Relaxed structures: Pm-3m LaSn3(110) on C2/m Nb2Se(001)

3 cells of LaSn3(110) on 4 of Nb2Se(001), with [1-10] along [010]; the film is strained by +1.4% and −2.4% in the plane and +1.0% along its normal. The learned potential PET-MAD placed the film on the substrate, for up to three pairs of terminations. DFT then relaxed up to 6 Å on each side of the interface, with the rest of the substrate held and the rest of the film rigid, and the same atoms of each slab alone.

The interface (12 La, 64 Nb, 32 Se and 36 Sn atoms), relaxed in r2SCAN+rVV10:
144
Lattice="-6.8528 0 0 0 -13.9953 0 0 0 43.2" pbc="T T F"
Se -3.431 -12.761 6.505
Se -0.004 -12.761 6.505
Se -5.144 -5.763 6.505
Se -1.717 -5.763 6.505
Nb -5.144 -10.77 6.726
Nb -1.718 -10.77 6.726
Nb -3.431 -3.773 6.726
Nb -0.004 -3.773 6.726
Se -3.43 -8.759 6.897
Se -0.004 -8.759 6.897
Se -5.143 -1.762 6.897
Se -1.717 -1.762 6.897
Nb -5.142 -13.51 8.547
Nb -1.715 -13.51 8.547
Nb -3.429 -6.512 8.547
Nb -0.002 -6.512 8.547
Nb -3.43 -11.076 8.768
Nb -0.004 -11.076 8.768
Nb -5.143 -4.078 8.768
Nb -1.717 -4.078 8.768
Nb -5.144 -8.776 8.957
Nb -1.717 -8.776 8.957
Nb -3.431 -1.779 8.957
Nb -0.004 -1.779 8.957
Nb -3.426 -13.385 10.874
Nb 0 -13.385 10.874
Nb -5.14 -6.387 10.874
Nb -1.713 -6.387 10.874
Nb -5.14 -11.154 11.065
Nb -1.713 -11.154 11.065
Nb -3.426 -4.156 11.065
Nb 0 -4.156 11.065
Nb -3.426 -8.759 11.279
Nb 0 -8.759 11.279
Nb -5.14 -1.761 11.279
Nb -1.713 -1.761 11.279
Se -5.14 -13.425 12.864
Se -1.713 -13.425 12.864
Se -3.426 -6.427 12.864
Se 0 -6.427 12.864
Se -5.14 -9.424 13.268
Se -1.713 -9.424 13.268
Se -3.426 -2.426 13.268
Se 0 -2.426 13.268
Nb -3.426 -11.425 13.429
Nb 0 -11.425 13.429
Nb -5.14 -4.427 13.429
Nb -1.713 -4.427 13.429
Nb -5.14 -10.387 15.715
Nb -1.713 -10.387 15.715
Nb -3.426 -3.39 15.715
Nb 0 -3.39 15.715
Se -3.426 -12.389 15.876
Se 0 -12.389 15.876
Se -5.14 -5.391 15.876
Se -1.713 -5.391 15.876
Se -3.426 -8.388 16.28
Se 0 -8.388 16.28
Se -5.14 -1.39 16.28
Se -1.713 -1.39 16.28
Nb -5.14 -13.053 17.865
Nb -1.713 -13.053 17.865
Nb -3.426 -6.056 17.865
Nb 0 -6.056 17.865
Nb -3.426 -10.659 18.078
Nb 0 -10.659 18.078
Nb -5.14 -3.661 18.078
Nb -1.713 -3.661 18.078
Nb -5.137 -8.409 18.277
Nb -1.717 -8.416 18.272
Nb -3.423 -1.427 18.257
Nb -0.001 -1.42 18.269
Nb -6.852 -12.998 20.204
Nb -3.421 -12.985 20.154
Nb -5.108 -5.98 20.23
Nb -1.751 -5.98 20.226
Nb -5.148 -10.739 20.332
Nb -1.695 -10.746 20.349
Nb -0.004 -3.713 20.314
Nb -3.429 -3.724 20.351
Nb -3.413 -8.308 20.534
Nb -0.018 -8.306 20.549
Nb -5.123 -1.316 20.528
Nb -1.742 -1.306 20.533
Se -5.084 -13.117 22.203
Se -1.746 -12.939 22.193
Se -0.013 -6.123 22.23
Se -3.426 -5.905 22.359
Nb -3.59 -10.985 22.482
Nb -5.361 -3.974 22.529
Nb -1.5 -3.977 22.529
Se -0.012 -1.862 22.526
Se -1.709 -9.143 22.585
Se -5.158 -8.959 22.564
Nb -6.667 -11.065 22.684
Se -3.42 -2.125 22.664
La -3.413 -8.224 25.013
La -3.442 -12.895 25.117
Sn 0.001 -3.744 25.126
Sn -0.006 -12.737 25.163
Sn -6.844 -8.056 25.185
La -3.426 -3.621 25.309
Sn -5.251 -10.498 26.588
Sn -1.616 -10.504 26.646
Sn -5.262 -1.203 26.658
Sn -1.6 -1.203 26.671
Sn -5.197 -5.964 26.801
Sn -1.639 -5.959 26.806
La -6.829 -12.872 28.546
Sn -3.405 -12.912 28.477
Sn -3.406 -8.236 28.491
La -6.829 -3.541 28.547
La -6.83 -8.247 28.636
Sn -3.402 -3.451 28.582
Sn -1.7 -10.551 30.184
Sn -5.124 -10.547 30.187
Sn -5.124 -5.882 30.187
Sn -1.7 -5.886 30.184
Sn -5.124 -1.217 30.187
Sn -1.7 -1.22 30.184
Sn -6.833 -12.881 31.892
La -3.41 -12.881 31.893
Sn -6.833 -8.216 31.892
La -3.41 -8.216 31.893
Sn -6.833 -3.55 31.892
La -3.41 -3.551 31.893
Sn -5.16 -10.549 33.528
Sn -1.652 -10.546 33.528
Sn -5.16 -5.884 33.528
Sn -1.652 -5.881 33.528
Sn -5.16 -1.219 33.528
Sn -1.652 -1.216 33.528
La -6.836 -12.877 35.227
La -6.836 -8.212 35.227
La -6.836 -3.546 35.227
Sn -3.409 -12.877 35.31
Sn -3.409 -8.212 35.31
Sn -3.409 -3.547 35.31
Sn -4.851 -10.54 36.788
Sn -1.97 -10.547 36.783
Sn -4.851 -5.874 36.788
Sn -1.97 -5.882 36.783
Sn -4.851 -1.209 36.788
Sn -1.97 -1.217 36.783

The strained slab of Pm-3m LaSn3(110) alone (12 La and 36 Sn atoms), relaxed in r2SCAN+rVV10:
48
Lattice="-6.8528 0 0 0 -13.9953 0 0 0 25.6" pbc="T T F"
Sn -6.839 -12.806 6.909
Sn -6.839 -8.141 6.909
Sn -6.839 -3.476 6.909
La -3.413 -12.805 7.251
La -3.413 -8.14 7.251
La -3.413 -3.475 7.251
Sn -5.294 -10.472 8.524
Sn -1.533 -10.473 8.528
Sn -5.294 -5.807 8.524
Sn -1.533 -5.808 8.528
Sn -5.294 -1.142 8.524
Sn -1.533 -1.143 8.528
La -6.836 -12.805 10.438
La -6.836 -8.14 10.438
La -6.836 -3.475 10.438
Sn -3.41 -12.806 10.466
Sn -3.41 -8.141 10.466
Sn -3.41 -3.476 10.466
Sn -5.122 -10.47 12.079
Sn -1.698 -10.474 12.076
Sn -5.122 -5.805 12.079
Sn -1.698 -5.809 12.076
Sn -5.122 -1.14 12.079
Sn -1.698 -1.144 12.076
Sn -6.831 -12.804 13.784
La -3.408 -12.805 13.785
Sn -6.831 -8.139 13.784
La -3.408 -8.139 13.785
Sn -6.831 -3.474 13.784
La -3.408 -3.474 13.785
Sn -5.158 -10.472 15.42
Sn -1.65 -10.469 15.42
Sn -5.158 -5.807 15.42
Sn -1.65 -5.804 15.42
Sn -5.158 -1.142 15.42
Sn -1.65 -1.139 15.42
La -6.834 -12.8 17.119
La -6.834 -8.135 17.119
La -6.834 -3.47 17.119
Sn -3.407 -12.801 17.202
Sn -3.407 -8.136 17.202
Sn -3.407 -3.47 17.202
Sn -4.849 -10.463 18.68
Sn -1.968 -10.47 18.675
Sn -4.849 -5.798 18.68
Sn -1.968 -5.805 18.675
Sn -4.849 -1.133 18.68
Sn -1.968 -1.14 18.675

The interface (12 La, 64 Nb, 32 Se and 36 Sn atoms), relaxed in r2SCAN+rVV10:
144
Lattice="-6.8528 0 0 0 -13.9953 0 0 0 44.8" pbc="T T F"
Se -3.431 -12.761 7.251
Se -0.004 -12.761 7.251
Se -5.144 -5.763 7.251
Se -1.717 -5.763 7.251
Nb -5.144 -10.77 7.471
Nb -1.718 -10.77 7.471
Nb -3.431 -3.773 7.471
Nb -0.004 -3.773 7.471
Se -3.43 -8.759 7.643
Se -0.004 -8.759 7.643
Se -5.143 -1.762 7.643
Se -1.717 -1.762 7.643
Nb -5.142 -13.51 9.293
Nb -1.715 -13.51 9.293
Nb -3.429 -6.512 9.293
Nb -0.002 -6.512 9.293
Nb -3.43 -11.076 9.514
Nb -0.004 -11.076 9.514
Nb -5.143 -4.078 9.514
Nb -1.717 -4.078 9.514
Nb -5.144 -8.776 9.703
Nb -1.717 -8.776 9.703
Nb -3.431 -1.779 9.703
Nb -0.004 -1.779 9.703
Nb -3.426 -13.385 11.62
Nb 0 -13.385 11.62
Nb -5.14 -6.387 11.62
Nb -1.713 -6.387 11.62
Nb -5.14 -11.154 11.811
Nb -1.713 -11.154 11.811
Nb -3.426 -4.156 11.811
Nb 0 -4.156 11.811
Nb -3.426 -8.759 12.024
Nb 0 -8.759 12.024
Nb -5.14 -1.761 12.024
Nb -1.713 -1.761 12.024
Se -5.14 -13.425 13.609
Se -1.713 -13.425 13.609
Se -3.426 -6.427 13.609
Se 0 -6.427 13.609
Se -5.14 -9.424 14.014
Se -1.713 -9.424 14.014
Se -3.426 -2.426 14.014
Se 0 -2.426 14.014
Nb -3.426 -11.425 14.175
Nb 0 -11.425 14.175
Nb -5.14 -4.427 14.175
Nb -1.713 -4.427 14.175
Nb -5.14 -10.387 16.461
Nb -1.713 -10.387 16.461
Nb -3.426 -3.39 16.461
Nb 0 -3.39 16.461
Se -3.426 -12.389 16.621
Se 0 -12.389 16.621
Se -5.14 -5.391 16.621
Se -1.713 -5.391 16.621
Se -3.426 -8.388 17.026
Se 0 -8.388 17.026
Se -5.14 -1.39 17.026
Se -1.713 -1.39 17.026
Nb -5.14 -13.053 18.611
Nb -1.713 -13.053 18.611
Nb -3.426 -6.056 18.611
Nb 0 -6.056 18.611
Nb -3.426 -10.659 18.824
Nb 0 -10.659 18.824
Nb -5.14 -3.661 18.824
Nb -1.713 -3.661 18.824
Nb -5.139 -8.424 19.016
Nb -1.713 -8.428 19.003
Nb -3.425 -1.43 19.02
Nb -0.001 -1.43 19.02
Nb -3.42 -12.964 20.898
Nb -0.006 -12.964 20.898
Nb -5.139 -5.973 20.928
Nb -1.713 -5.986 20.907
Nb -5.14 -10.737 21.144
Nb -1.714 -10.74 21.094
Nb -6.845 -3.728 21.121
Nb -3.434 -3.728 21.121
Nb -3.421 -8.349 21.275
Nb -0.005 -8.349 21.276
Nb -5.139 -1.35 21.287
Nb -1.713 -1.328 21.287
Se -5.139 -13.048 22.864
Se -1.713 -12.884 22.872
Se -3.419 -6.029 22.905
Se -0.007 -6.03 22.905
Se -1.713 -9.143 23.255
Se -5.139 -8.951 23.301
Nb -1.712 -3.991 23.338
Se -3.421 -1.979 23.312
Se -0.005 -1.978 23.312
Nb -5.139 -4.002 23.447
Nb -6.663 -11.041 23.546
Nb -3.615 -11.041 23.546
Sn -3.237 -13.381 25.766
Sn -0.188 -13.381 25.767
Sn -3.302 -4.251 25.843
Sn -0.122 -4.252 25.843
Sn -3.254 -9.062 25.962
Sn -0.171 -9.063 25.963
Sn -1.712 -6.604 27.244
Sn -1.711 -1.854 27.186
La -5.138 -1.818 27.432
La -5.139 -11.273 27.533
Sn -1.712 -11.277 27.463
La -5.139 -6.627 27.496
Sn -6.845 -13.585 29.188
Sn -3.431 -13.585 29.186
Sn -6.826 -8.907 29.23
Sn -3.451 -8.907 29.228
Sn -6.809 -4.225 29.171
Sn -3.467 -4.225 29.17
Sn -5.136 -11.239 30.85
Sn -5.136 -6.574 30.85
Sn -5.136 -1.909 30.85
La -1.713 -11.239 30.851
La -1.713 -6.574 30.851
La -1.713 -1.909 30.851
Sn -3.43 -13.574 32.556
Sn -0.001 -13.57 32.559
Sn -3.43 -8.909 32.556
Sn -0.001 -8.905 32.559
Sn -3.43 -4.244 32.556
Sn -0.002 -4.24 32.559
La -5.142 -11.239 34.137
Sn -1.712 -11.245 34.139
La -5.142 -6.574 34.137
Sn -1.712 -6.58 34.139
La -5.142 -1.909 34.137
Sn -1.712 -1.915 34.139
Sn -6.651 -13.574 36.115
Sn -3.645 -13.572 36.113
Sn -6.651 -8.909 36.115
Sn -3.645 -8.907 36.113
Sn -6.651 -4.243 36.115
Sn -3.645 -4.242 36.113
La -1.724 -11.239 37.314
La -1.724 -6.574 37.314
La -1.724 -1.909 37.314
Sn -5.153 -11.246 37.72
Sn -5.153 -6.58 37.72
Sn -5.153 -1.915 37.72

The strained slab of Pm-3m LaSn3(110) alone (12 La and 36 Sn atoms), relaxed in r2SCAN+rVV10:
48
Lattice="-6.8528 0 0 0 -13.9953 0 0 0 25.6" pbc="T T F"
Sn -3.176 -13.573 6.845
Sn -0.251 -13.573 6.846
Sn -3.176 -8.908 6.846
Sn -0.25 -8.908 6.847
Sn -3.175 -4.242 6.845
Sn -0.249 -4.243 6.846
Sn -1.714 -11.241 8.33
Sn -1.712 -6.576 8.329
Sn -1.713 -1.91 8.33
La -5.141 -11.241 8.445
La -5.139 -6.576 8.445
La -5.14 -1.91 8.445
Sn -6.821 -13.574 10.155
Sn -3.458 -13.575 10.152
Sn -6.821 -8.909 10.155
Sn -3.457 -8.91 10.152
Sn -6.82 -4.244 10.154
Sn -3.456 -4.245 10.152
Sn -5.138 -11.242 11.811
La -1.715 -11.243 11.812
Sn -5.138 -6.577 11.811
La -1.715 -6.578 11.812
Sn -5.138 -1.912 11.811
La -1.715 -1.913 11.812
Sn -3.432 -13.577 13.518
Sn -0.003 -13.574 13.521
Sn -3.432 -8.912 13.518
Sn -0.003 -8.909 13.521
Sn -3.432 -4.247 13.518
Sn -0.003 -4.243 13.521
La -5.144 -11.243 15.099
Sn -1.714 -11.248 15.101
La -5.144 -6.577 15.099
Sn -1.714 -6.583 15.101
La -5.144 -1.912 15.099
Sn -1.714 -1.918 15.101
Sn -6.653 -13.577 17.076
Sn -3.647 -13.576 17.075
Sn -6.653 -8.912 17.076
Sn -3.647 -8.911 17.075
Sn -6.653 -4.247 17.076
Sn -3.647 -4.245 17.075
La -1.726 -11.243 18.276
La -1.726 -6.578 18.276
La -1.726 -1.913 18.276
Sn -5.155 -11.249 18.681
Sn -5.155 -6.584 18.681
Sn -5.155 -1.919 18.681

The interface (12 La, 64 Nb, 32 Se and 36 Sn atoms), relaxed in r2SCAN+rVV10:
144
Lattice="-6.8528 0 0 0 -13.9953 0 0 0 44.8" pbc="T T F"
Se -3.431 -12.761 6.867
Se -0.004 -12.761 6.867
Se -5.144 -5.763 6.867
Se -1.717 -5.763 6.867
Nb -5.144 -10.77 7.087
Nb -1.718 -10.77 7.087
Nb -3.431 -3.773 7.087
Nb -0.004 -3.773 7.087
Se -3.43 -8.759 7.259
Se -0.004 -8.759 7.259
Se -5.143 -1.762 7.259
Se -1.717 -1.762 7.259
Nb -5.142 -13.51 8.909
Nb -1.715 -13.51 8.909
Nb -3.429 -6.512 8.909
Nb -0.002 -6.512 8.909
Nb -3.43 -11.076 9.13
Nb -0.004 -11.076 9.13
Nb -5.143 -4.078 9.13
Nb -1.717 -4.078 9.13
Nb -5.144 -8.776 9.319
Nb -1.717 -8.776 9.319
Nb -3.431 -1.779 9.319
Nb -0.004 -1.779 9.319
Nb -3.426 -13.385 11.235
Nb 0 -13.385 11.235
Nb -5.14 -6.387 11.235
Nb -1.713 -6.387 11.235
Nb -5.14 -11.154 11.427
Nb -1.713 -11.154 11.427
Nb -3.426 -4.156 11.427
Nb 0 -4.156 11.427
Nb -3.426 -8.759 11.64
Nb 0 -8.759 11.64
Nb -5.14 -1.761 11.64
Nb -1.713 -1.761 11.64
Se -5.14 -13.425 13.226
Se -1.713 -13.425 13.226
Se -3.426 -6.427 13.226
Se 0 -6.427 13.226
Se -5.14 -9.424 13.63
Se -1.713 -9.424 13.63
Se -3.426 -2.426 13.63
Se 0 -2.426 13.63
Nb -3.426 -11.425 13.79
Nb 0 -11.425 13.79
Nb -5.14 -4.427 13.79
Nb -1.713 -4.427 13.79
Nb -5.14 -10.387 16.077
Nb -1.713 -10.387 16.077
Nb -3.426 -3.39 16.077
Nb 0 -3.39 16.077
Se -3.426 -12.389 16.237
Se 0 -12.389 16.237
Se -5.14 -5.391 16.237
Se -1.713 -5.391 16.237
Se -3.426 -8.388 16.642
Se 0 -8.388 16.642
Se -5.14 -1.39 16.642
Se -1.713 -1.39 16.642
Nb -5.14 -13.053 18.227
Nb -1.713 -13.053 18.227
Nb -3.426 -6.056 18.227
Nb 0 -6.056 18.227
Nb -3.426 -10.659 18.44
Nb 0 -10.659 18.44
Nb -5.14 -3.661 18.44
Nb -1.713 -3.661 18.44
Nb -5.139 -8.416 18.622
Nb -1.711 -8.427 18.643
Nb -6.851 -1.429 18.63
Nb -3.427 -1.439 18.64
Nb -3.461 -12.978 20.54
Nb -0.002 -12.964 20.494
Nb -5.153 -5.981 20.538
Nb -1.677 -5.99 20.557
Nb -5.151 -10.721 20.721
Nb -1.746 -10.73 20.739
Nb -6.85 -3.716 20.74
Nb -3.405 -3.736 20.73
Nb -6.842 -8.329 20.877
Nb -3.473 -8.337 20.901
Nb -5.151 -1.316 20.886
Nb -1.687 -1.322 20.886
Se -1.701 -13.037 22.484
Se -5.196 -12.903 22.509
Se -3.425 -6.03 22.519
Se -6.804 -5.986 22.627
Se -3.404 -1.931 22.823
Se -1.716 -8.943 22.855
Nb -5.082 -3.984 22.942
Nb -1.697 -3.992 22.933
Nb -0.157 -10.998 22.996
Se -5.199 -9.115 23.008
Nb -3.336 -11.021 23.127
Se -6.811 -2.023 23.073
Sn -3.538 -13.274 25.183
Sn -3.458 -3.881 25.268
Sn -3.253 -8.583 25.417
Sn -1.609 -11.072 25.661
Sn -1.863 -6.123 26.183
La -5.648 -1.616 26.327
Sn -2.077 -1.52 26.348
La -5.375 -10.857 26.382
La -5.486 -6.22 26.391
Sn -0.472 -8.578 28.025
Sn -3.888 -13.267 28.144
Sn -0.379 -13.185 28.111
Sn -4.022 -3.875 28.237
Sn -0.454 -3.907 28.157
Sn -3.997 -8.53 28.282
Sn -5.628 -10.873 29.774
La -2.19 -10.883 29.824
Sn -5.653 -6.238 29.772
La -2.219 -6.224 29.81
La -2.216 -1.553 29.827
Sn -5.649 -1.531 29.756
Sn -3.865 -13.22 31.506
Sn -0.436 -13.217 31.509
Sn -3.865 -8.555 31.506
Sn -0.436 -8.552 31.509
Sn -3.865 -3.89 31.506
Sn -0.436 -3.887 31.509
La -5.611 -10.885 33.123
La -5.611 -6.22 33.123
La -5.611 -1.554 33.123
Sn -2.148 -10.889 33.161
Sn -2.148 -6.224 33.161
Sn -2.148 -1.559 33.161
Sn -3.793 -13.217 34.734
Sn -3.793 -8.551 34.734
Sn -3.793 -3.886 34.734
Sn -0.137 -13.221 35.024
Sn -0.137 -8.556 35.024
Sn -0.137 -3.891 35.024
La -2.134 -10.881 36.411
La -2.134 -6.216 36.411
La -2.134 -1.551 36.411
Sn -5.494 -10.88 36.94
Sn -5.494 -6.215 36.94
Sn -5.494 -1.55 36.94
Sn -0.282 -13.214 37.993
Sn -0.282 -8.549 37.993
Sn -0.282 -3.884 37.993

The strained slab of Pm-3m LaSn3(110) alone (12 La and 36 Sn atoms), relaxed in r2SCAN+rVV10:
48
Lattice="-6.8528 0 0 0 -13.9953 0 0 0 26.88" pbc="T T F"
Sn -3.359 -13.15 6.936
Sn -3.36 -8.483 6.939
Sn -3.359 -3.818 6.933
Sn -1.903 -10.805 8.081
Sn -1.902 -6.136 8.078
Sn -1.901 -1.475 8.078
La -5.414 -10.859 8.448
La -5.413 -6.192 8.45
La -5.413 -1.529 8.45
Sn -3.58 -13.205 9.93
Sn -3.583 -8.542 9.932
Sn -3.575 -3.877 9.927
Sn -0.25 -13.194 10.187
Sn -0.252 -8.529 10.186
Sn -0.248 -3.864 10.188
Sn -5.569 -10.858 11.746
Sn -5.569 -6.193 11.747
Sn -5.569 -1.527 11.747
La -2.176 -10.864 11.797
La -2.176 -6.199 11.797
La -2.176 -1.533 11.797
Sn -3.831 -13.193 13.458
Sn -0.402 -13.19 13.462
Sn -3.831 -8.528 13.458
Sn -0.402 -8.525 13.462
Sn -3.831 -3.863 13.458
Sn -0.402 -3.86 13.462
La -5.577 -10.858 15.076
Sn -2.115 -10.863 15.113
La -5.577 -6.192 15.076
Sn -2.115 -6.197 15.113
La -5.577 -1.527 15.076
Sn -2.115 -1.532 15.113
Sn -3.759 -13.19 16.686
Sn -3.759 -8.524 16.686
Sn -3.759 -3.859 16.686
Sn -0.103 -13.194 16.977
Sn -0.103 -8.529 16.977
Sn -0.103 -3.864 16.977
La -2.1 -10.854 18.364
La -2.1 -6.189 18.364
La -2.1 -1.524 18.364
Sn -5.46 -10.853 18.893
Sn -5.46 -6.188 18.893
Sn -5.46 -1.522 18.893
Sn -0.248 -13.187 19.945
Sn -0.248 -8.522 19.945
Sn -0.248 -3.857 19.945
